Relaxed structures from a DFT study of these cases:
- the reaction C6H9* + H2 → hexyne + H* at a full inhibitor layer of 3-hexyne (bound by hexyne → C6H9* + ½ H2; 3.3 per nm²) on bare Mo(110)
- H2 adsorbed on a full inhibitor layer of 3-hexyne (bound by hexyne → C6H9* + ½ H2; 3.3 per nm²) on bare Mo(110)

They can include metastable forms and reference structures, such as a clean host or a free molecule. Learned potentials proposed many of the starting structures, and made any amorphous part.

A slab (C24H37Mo88), relaxed in r2SCAN+rVV10 with the first 44 atoms held:
149
Lattice="12.9631 0 0 -6.1003 11.8623 0 0 0 27.5" pbc="T T F"
Mo 6.482 0 6
Mo 9.15 0.539 6
Mo 11.819 1.078 6
Mo 1.525 1.618 6
Mo 4.194 2.157 6
Mo 6.863 2.696 6
Mo 9.532 3.235 6
Mo -0.762 3.774 6
Mo 1.906 4.314 6
Mo 4.575 4.853 6
Mo 7.244 5.392 6
Mo -3.05 5.931 6
Mo -0.381 6.47 6
Mo 2.288 7.01 6
Mo 4.956 7.549 6
Mo 7.625 8.088 6
Mo -2.669 8.627 6
Mo 0 9.166 6
Mo 2.669 9.706 6
Mo 5.338 10.245 6
Mo -4.956 10.784 6
Mo -2.288 11.323 6
Mo 0 0 8.223
Mo 2.669 0.539 8.223
Mo 5.338 1.078 8.223
Mo 8.007 1.618 8.223
Mo 10.676 2.157 8.223
Mo 0.381 2.696 8.223
Mo 3.05 3.235 8.223
Mo 5.719 3.774 8.223
Mo 8.388 4.314 8.223
Mo -1.906 4.853 8.223
Mo 0.763 5.392 8.223
Mo 3.431 5.931 8.223
Mo 6.1 6.47 8.223
Mo 8.769 7.01 8.223
Mo -1.525 7.549 8.223
Mo 1.144 8.088 8.223
Mo 3.813 8.627 8.223
Mo 6.482 9.166 8.223
Mo -3.813 9.706 8.223
Mo -1.144 10.245 8.223
Mo 1.525 10.784 8.223
Mo 4.194 11.323 8.223
Mo 9.138 0.529 10.446
Mo 11.827 1.065 10.427
Mo 4.194 2.156 10.441
Mo 6.866 2.705 10.423
Mo 1.909 4.341 10.45
Mo 7.225 5.403 10.443
Mo -0.379 6.467 10.445
Mo 2.277 7.033 10.436
Mo 7.633 8.074 10.428
Mo -2.687 8.611 10.424
Mo 0.017 9.173 10.446
Mo 6.482 0.008 10.472
Mo 1.522 1.611 10.477
Mo 9.528 3.231 10.467
Mo -0.756 3.762 10.472
Mo 4.571 4.853 10.466
Mo 9.911 5.916 10.459
Mo 4.953 7.554 10.49
Mo 2.685 9.714 10.466
Mo 5.344 10.255 10.478
Mo -4.956 10.776 10.484
Mo -2.295 11.338 10.47
Mo 10.691 2.164 12.61
Mo 0.4 2.677 12.63
Mo 5.715 3.766 12.614
Mo 8.438 4.33 12.63
Mo 0.78 5.398 12.588
Mo 3.443 5.948 12.638
Mo 8.772 7.02 12.575
Mo -1.538 7.529 12.58
Mo 1.137 8.08 12.562
Mo 6.472 9.154 12.646
Mo -3.884 9.638 12.593
Mo -1.269 10.111 12.552
Mo 4.183 11.315 12.625
Mo 0.056 0.045 12.728
Mo 2.778 0.491 12.714
Mo 5.401 1.13 12.662
Mo 8.033 1.619 12.66
Mo 3.042 3.199 12.673
Mo -1.897 4.859 12.696
Mo 6.131 6.448 12.652
Mo 3.779 8.651 12.662
Mo 1.403 10.802 12.785
H -0.242 4.27 13.724
C 9.111 2.738 14.122
C 4.087 4.346 14.148
C 5.702 10.848 14.145
C -0.29 11.367 14.109
C -1.694 11.635 14.129
C 10.035 3.799 14.247
C 5.093 5.336 14.21
C 4.848 9.722 14.212
C 8.333 1.829 14.913
C 3.283 3.426 14.909
C 0.707 10.73 14.927
C 6.574 11.587 15.006
H 2.606 0.252 15.196
H 12.278 0.681 15.347
H 8.909 0.997 15.32
H 3.845 2.59 15.317
H 6.123 6.835 15.344
H -0.359 8.881 15.262
H 6.647 3.098 15.362
H 1.65 4.757 15.406
H 3.647 8.393 15.398
H 1.402 11.418 15.405
C -2.536 11.593 15.388
C 5.684 5.84 15.519
C 10.438 4.255 15.641
H -1.9 5.153 15.57
C 4.41 9.17 15.558
H -5.053 9.999 15.622
H -2.814 10.55 15.573
C 7.254 2.325 15.841
H 1.363 3.063 15.818
C 2.126 3.846 15.782
H 6.536 5.203 15.779
C 0.398 9.503 15.752
H -0.887 2.873 15.874
H 1.291 8.884 15.887
H 5.263 8.655 16.013
H 6.588 1.512 16.132
H 3.013 10.727 16.069
C 7.362 10.842 16.055
H 9.528 4.56 16.174
C 11.176 3.172 16.417
H 3.768 6.371 16.399
H 10.551 2.285 16.545
C 3.869 10.225 16.513
H 4.424 1.362 16.563
H -4.893 11.491 16.57
C 4.191 0.303 16.656
C 4.706 5.892 16.687
H 4.621 10.983 16.733
H 7.68 2.748 16.762
H 2.446 4.037 16.815
H 0.027 9.755 16.754
H 6.694 10.433 16.824
H -0.985 11.641 16.898
H 4.472 4.884 17.028
H -1.486 3.528 17.404
H 3.502 0.183 17.495
H 5.134 6.445 17.526
H 3.55 9.77 17.454
